Relaxed structures from a DFT study of Mo(N(CH3)2)3 adsorbed on Mo(111)

They can include metastable forms and reference structures, such as a clean host or a free molecule. Learned potentials proposed many of the starting structures, and made any amorphous part.

A slab (C6H18Mo109N3), relaxed in rev-vdW-DF2 with the first 54 atoms held:
136
Lattice="13.3588 0 0 -6.6794 11.5691 0 0 0 27.5" pbc="T T F"
Mo 0 2.571 6
Mo 4.453 2.571 6
Mo 8.906 2.571 6
Mo -2.226 6.427 6
Mo 2.227 6.427 6
Mo 6.679 6.427 6
Mo -4.453 10.284 6
Mo 0 10.284 6
Mo 4.453 10.284 6
Mo 2.227 1.286 6.909
Mo 6.679 1.286 6.909
Mo 11.132 1.286 6.909
Mo 0 5.142 6.909
Mo 4.453 5.142 6.909
Mo 8.906 5.142 6.909
Mo -2.226 8.998 6.909
Mo 2.226 8.998 6.909
Mo 6.679 8.998 6.909
Mo 0 0 7.818
Mo 4.453 0 7.818
Mo 8.906 0 7.818
Mo -2.227 3.856 7.818
Mo 2.226 3.856 7.818
Mo 6.679 3.856 7.818
Mo -4.453 7.713 7.818
Mo 0 7.713 7.818
Mo 4.453 7.713 7.818
Mo 0 2.571 8.727
Mo 4.453 2.571 8.727
Mo 8.906 2.571 8.727
Mo -2.226 6.427 8.727
Mo 2.227 6.427 8.727
Mo 6.679 6.427 8.727
Mo -4.453 10.284 8.727
Mo 0 10.284 8.727
Mo 4.453 10.284 8.727
Mo 2.227 1.286 9.636
Mo 6.679 1.286 9.636
Mo 11.132 1.286 9.636
Mo 0 5.142 9.636
Mo 4.453 5.142 9.636
Mo 8.906 5.142 9.636
Mo -2.226 8.998 9.636
Mo 2.226 8.998 9.636
Mo 6.679 8.998 9.636
Mo 0 0 10.545
Mo 4.453 0 10.545
Mo 8.906 0 10.545
Mo -2.227 3.856 10.545
Mo 2.226 3.856 10.545
Mo 6.679 3.856 10.545
Mo -4.453 7.713 10.545
Mo 0 7.713 10.545
Mo 4.453 7.713 10.545
Mo -4.452 10.283 11.427
Mo 0.003 2.575 11.46
Mo 4.452 2.576 11.461
Mo 8.905 2.571 11.478
Mo -2.221 6.427 11.46
Mo 2.229 6.426 11.457
Mo 6.674 6.426 11.461
Mo 0.004 10.279 11.46
Mo 4.451 10.279 11.459
Mo 2.228 1.281 12.389
Mo 6.684 1.287 12.402
Mo 11.131 1.287 12.401
Mo 0.001 5.141 12.403
Mo 4.455 5.14 12.403
Mo 8.907 5.138 12.402
Mo -2.227 8.998 12.387
Mo 2.228 8.998 12.403
Mo 6.684 9 12.389
Mo -4.452 7.72 13.229
Mo -6.671 11.564 13.229
Mo -2.232 11.565 13.229
Mo 2.227 3.844 13.291
Mo -2.214 3.861 13.293
Mo 6.672 3.861 13.293
Mo -0.008 7.718 13.293
Mo 4.464 7.718 13.291
Mo 2.229 11.557 13.293
Mo -4.448 10.281 14.209
Mo -0.007 2.534 14.271
Mo 4.465 2.534 14.269
Mo 8.911 2.568 14.31
Mo -2.256 6.436 14.265
Mo 2.23 6.425 14.269
Mo 6.717 6.436 14.271
Mo -0.022 10.305 14.267
Mo 4.481 10.309 14.269
Mo 6.665 1.274 15.029
Mo 11.153 1.273 15.028
Mo 0.004 5.142 15.017
Mo 4.453 5.141 15.017
Mo 8.91 5.16 15.029
Mo 2.231 8.995 15.016
Mo 2.227 1.269 15.055
Mo -2.235 9.005 15.056
Mo 6.695 9.004 15.055
Mo -2.215 3.858 15.732
Mo 2.227 3.856 15.736
Mo 6.671 3.861 15.733
Mo 0.007 7.71 15.737
Mo 4.456 7.71 15.735
Mo 2.23 11.558 15.732
Mo -4.462 7.766 15.91
Mo -6.622 11.549 15.912
Mo -2.264 11.531 15.91
Mo -4.448 10.281 16.849
N -4.361 8.284 17.965
N -6.218 11.207 17.966
N -2.759 11.348 17.965
H 3.063 1.721 18.055
H -2.251 8.053 18.056
H 5.886 9.495 18.056
H 1.13 1.65 18.172
H 6.921 7.861 18.171
H -1.352 9.763 18.174
C 3.727 1.075 18.641
C -3.143 7.803 18.642
C 6.115 10.393 18.642
C 0.549 0.903 18.723
H 4.694 1.601 18.746
H -3.173 6.702 18.747
C 7.859 7.729 18.721
C -1.709 10.641 18.724
H 5.177 10.968 18.749
H -0.462 1.32 18.886
H 8 6.644 18.882
H -0.841 11.307 18.887
H 1.013 0.736 19.713
H 3.304 0.931 19.653
H -3.056 8.241 19.654
H 7.773 8.213 19.712
H 6.452 10.097 19.654
H -2.086 10.324 19.714

A slab (C6H18Mo109N3), relaxed in rev-vdW-DF2 with the first 54 atoms held:
136
Lattice="13.3588 0 0 -6.6794 11.5691 0 0 0 27.5" pbc="T T F"
Mo 0 2.571 6
Mo 4.453 2.571 6
Mo 8.906 2.571 6
Mo -2.226 6.427 6
Mo 2.227 6.427 6
Mo 6.679 6.427 6
Mo -4.453 10.284 6
Mo 0 10.284 6
Mo 4.453 10.284 6
Mo 2.227 1.286 6.909
Mo 6.679 1.286 6.909
Mo 11.132 1.286 6.909
Mo 0 5.142 6.909
Mo 4.453 5.142 6.909
Mo 8.906 5.142 6.909
Mo -2.226 8.998 6.909
Mo 2.226 8.998 6.909
Mo 6.679 8.998 6.909
Mo 0 0 7.818
Mo 4.453 0 7.818
Mo 8.906 0 7.818
Mo -2.227 3.856 7.818
Mo 2.226 3.856 7.818
Mo 6.679 3.856 7.818
Mo -4.453 7.713 7.818
Mo 0 7.713 7.818
Mo 4.453 7.713 7.818
Mo 0 2.571 8.727
Mo 4.453 2.571 8.727
Mo 8.906 2.571 8.727
Mo -2.226 6.427 8.727
Mo 2.227 6.427 8.727
Mo 6.679 6.427 8.727
Mo -4.453 10.284 8.727
Mo 0 10.284 8.727
Mo 4.453 10.284 8.727
Mo 2.227 1.286 9.636
Mo 6.679 1.286 9.636
Mo 11.132 1.286 9.636
Mo 0 5.142 9.636
Mo 4.453 5.142 9.636
Mo 8.906 5.142 9.636
Mo -2.226 8.998 9.636
Mo 2.226 8.998 9.636
Mo 6.679 8.998 9.636
Mo 0 0 10.545
Mo 4.453 0 10.545
Mo 8.906 0 10.545
Mo -2.227 3.856 10.545
Mo 2.226 3.856 10.545
Mo 6.679 3.856 10.545
Mo -4.453 7.713 10.545
Mo 0 7.713 10.545
Mo 4.453 7.713 10.545
Mo 8.907 2.571 11.427
Mo 0.003 2.566 11.46
Mo 4.451 2.566 11.459
Mo -2.228 6.432 11.461
Mo 2.226 6.428 11.478
Mo 6.683 6.432 11.46
Mo -4.451 10.282 11.457
Mo -0.005 10.282 11.461
Mo 4.458 10.283 11.46
Mo 2.228 1.285 12.403
Mo 6.684 1.287 12.388
Mo 11.132 1.286 12.387
Mo 0.004 5.143 12.403
Mo 4.451 5.143 12.401
Mo 8.907 5.137 12.389
Mo -2.224 8.996 12.403
Mo 2.227 8.994 12.402
Mo 6.68 8.998 12.403
Mo 8.907 0.007 13.229
Mo 6.688 3.851 13.229
Mo 11.127 3.852 13.229
Mo 4.464 0.005 13.291
Mo 13.351 0.005 13.293
Mo 2.229 3.844 13.293
Mo -0.007 7.717 13.294
Mo 4.465 7.717 13.293
Mo 8.907 7.7 13.291
Mo 8.911 2.568 14.21
Mo -0.023 2.592 14.267
Mo 4.481 2.596 14.269
Mo -2.215 6.39 14.269
Mo 2.231 6.425 14.31
Mo 6.672 6.39 14.271
Mo -4.449 10.281 14.269
Mo 0.038 10.292 14.271
Mo 4.424 10.293 14.265
Mo 2.231 1.282 15.017
Mo -0.014 5.13 15.029
Mo 4.473 5.129 15.028
Mo -2.227 8.997 15.017
Mo 2.23 9.016 15.029
Mo 6.684 8.998 15.017
Mo 6.695 1.291 15.055
Mo 11.123 1.292 15.056
Mo 8.906 5.125 15.055
Mo 2.23 3.845 15.732
Mo -4.452 7.711 15.736
Mo -0.008 7.717 15.733
Mo 4.465 7.714 15.732
Mo -6.672 11.566 15.737
Mo -2.224 11.566 15.736
Mo 8.897 0.053 15.91
Mo 6.737 3.836 15.912
Mo 11.094 3.818 15.91
Mo 8.91 2.568 16.849
N 8.993 0.57 17.965
N 7.14 3.495 17.966
N 10.6 3.635 17.965
H 11.103 0.341 18.067
H 5.887 1.783 18.064
H 9.742 5.576 18.061
H 6.916 0.142 18.16
H 12.008 2.05 18.167
H 7.806 5.509 18.163
C 10.209 0.091 18.648
C 6.117 2.681 18.647
C 10.406 4.929 18.644
C 7.851 0.011 18.715
C 11.653 2.927 18.719
C 7.226 4.763 18.717
H 5.178 3.256 18.756
H -1.986 5.455 18.751
H 3.5 10.559 18.756
H -0.839 3.594 18.879
H 6.215 5.18 18.879
H 1.315 10.496 18.876
H 7.759 0.494 19.706
H 10.29 0.531 19.66
H 6.457 2.389 19.659
H 11.28 2.609 19.71
H 7.691 4.602 19.708
H 9.983 4.782 19.656

A slab (C6H18Mo109N3), relaxed in rev-vdW-DF2 with the first 54 atoms held:
136
Lattice="13.3588 0 0 -6.6794 11.5691 0 0 0 27.5" pbc="T T F"
Mo 0 2.571 6
Mo 4.453 2.571 6
Mo 8.906 2.571 6
Mo -2.226 6.427 6
Mo 2.227 6.427 6
Mo 6.679 6.427 6
Mo -4.453 10.284 6
Mo 0 10.284 6
Mo 4.453 10.284 6
Mo 2.227 1.286 6.909
Mo 6.679 1.286 6.909
Mo 11.132 1.286 6.909
Mo 0 5.142 6.909
Mo 4.453 5.142 6.909
Mo 8.906 5.142 6.909
Mo -2.226 8.998 6.909
Mo 2.226 8.998 6.909
Mo 6.679 8.998 6.909
Mo 0 0 7.818
Mo 4.453 0 7.818
Mo 8.906 0 7.818
Mo -2.227 3.856 7.818
Mo 2.226 3.856 7.818
Mo 6.679 3.856 7.818
Mo -4.453 7.713 7.818
Mo 0 7.713 7.818
Mo 4.453 7.713 7.818
Mo 0 2.571 8.727
Mo 4.453 2.571 8.727
Mo 8.906 2.571 8.727
Mo -2.226 6.427 8.727
Mo 2.227 6.427 8.727
Mo 6.679 6.427 8.727
Mo -4.453 10.284 8.727
Mo 0 10.284 8.727
Mo 4.453 10.284 8.727
Mo 2.227 1.286 9.636
Mo 6.679 1.286 9.636
Mo 11.132 1.286 9.636
Mo 0 5.142 9.636
Mo 4.453 5.142 9.636
Mo 8.906 5.142 9.636
Mo -2.226 8.998 9.636
Mo 2.226 8.998 9.636
Mo 6.679 8.998 9.636
Mo 0 0 10.545
Mo 4.453 0 10.545
Mo 8.906 0 10.545
Mo -2.227 3.856 10.545
Mo 2.226 3.856 10.545
Mo 6.679 3.856 10.545
Mo -4.453 7.713 10.545
Mo 0 7.713 10.545
Mo 4.453 7.713 10.545
Mo -2.226 6.427 11.428
Mo 0.006 2.57 11.46
Mo 4.455 2.57 11.457
Mo 8.901 2.57 11.461
Mo 2.229 6.423 11.46
Mo 6.677 6.422 11.46
Mo -4.45 10.288 11.459
Mo -0.001 10.289 11.461
Mo 4.453 10.284 11.478
Mo 2.228 1.284 12.403
Mo 6.682 1.284 12.403
Mo 11.133 1.281 12.402
Mo 0 5.142 12.387
Mo 4.454 5.141 12.403
Mo 8.91 5.143 12.389
Mo -2.225 8.994 12.389
Mo 2.23 9 12.402
Mo 6.678 8.999 12.402
Mo -2.226 3.863 13.23
Mo -4.444 7.708 13.23
Mo -0.006 7.708 13.23
Mo 0.012 0.004 13.293
Mo 8.898 0.004 13.293
Mo 2.219 3.861 13.293
Mo 6.691 3.862 13.291
Mo 4.455 7.7 13.293
Mo -2.225 11.557 13.291
Mo -2.221 6.424 14.21
Mo -0.029 2.58 14.266
Mo 4.457 2.569 14.268
Mo 8.944 2.579 14.269
Mo 2.204 6.448 14.265
Mo 6.708 6.452 14.271
Mo -4.46 10.247 14.269
Mo 0.012 10.247 14.271
Mo 4.458 10.281 14.309
Mo 2.232 1.284 15.016
Mo 6.68 1.286 15.017
Mo 11.135 1.303 15.028
Mo 4.455 5.138 15.016
Mo 2.213 8.986 15.028
Mo 6.701 8.987 15.028
Mo -0.01 5.146 15.056
Mo 8.921 5.149 15.056
Mo -2.223 8.982 15.056
Mo 0.012 0.002 15.732
Mo 4.456 -0.001 15.736
Mo 8.898 0.005 15.733
Mo 2.233 3.852 15.738
Mo 6.681 3.856 15.736
Mo 4.457 7.702 15.732
Mo -2.216 3.908 15.909
Mo -4.404 7.676 15.912
Mo -0.048 7.691 15.91
Mo -2.22 6.424 16.85
N -2.27 4.425 17.966
N -0.457 7.371 17.966
N -3.921 7.471 17.967
H -0.187 4.028 18.15
H 8.982 4.165 18.081
H 0.824 5.679 18.078
H 8.051 5.866 18.148
H -3.091 9.424 18.082
H -1.153 9.375 18.149
C -1.117 3.878 18.707
C 9.883 3.935 18.66
C 0.572 6.574 18.659
C 8.387 6.746 18.707
C -0.559 8.643 18.708
C -3.742 8.759 18.661
H 9.929 2.837 18.78
H 1.499 7.164 18.779
H -4.715 9.269 18.782
H -1.243 2.791 18.861
H 7.509 7.399 18.863
H 0.446 9.078 18.863
H -1.028 4.355 19.702
H 9.799 4.385 19.667
H 0.225 6.274 19.666
H 8.756 6.428 19.701
H -1.018 8.483 19.702
H -3.309 8.606 19.668
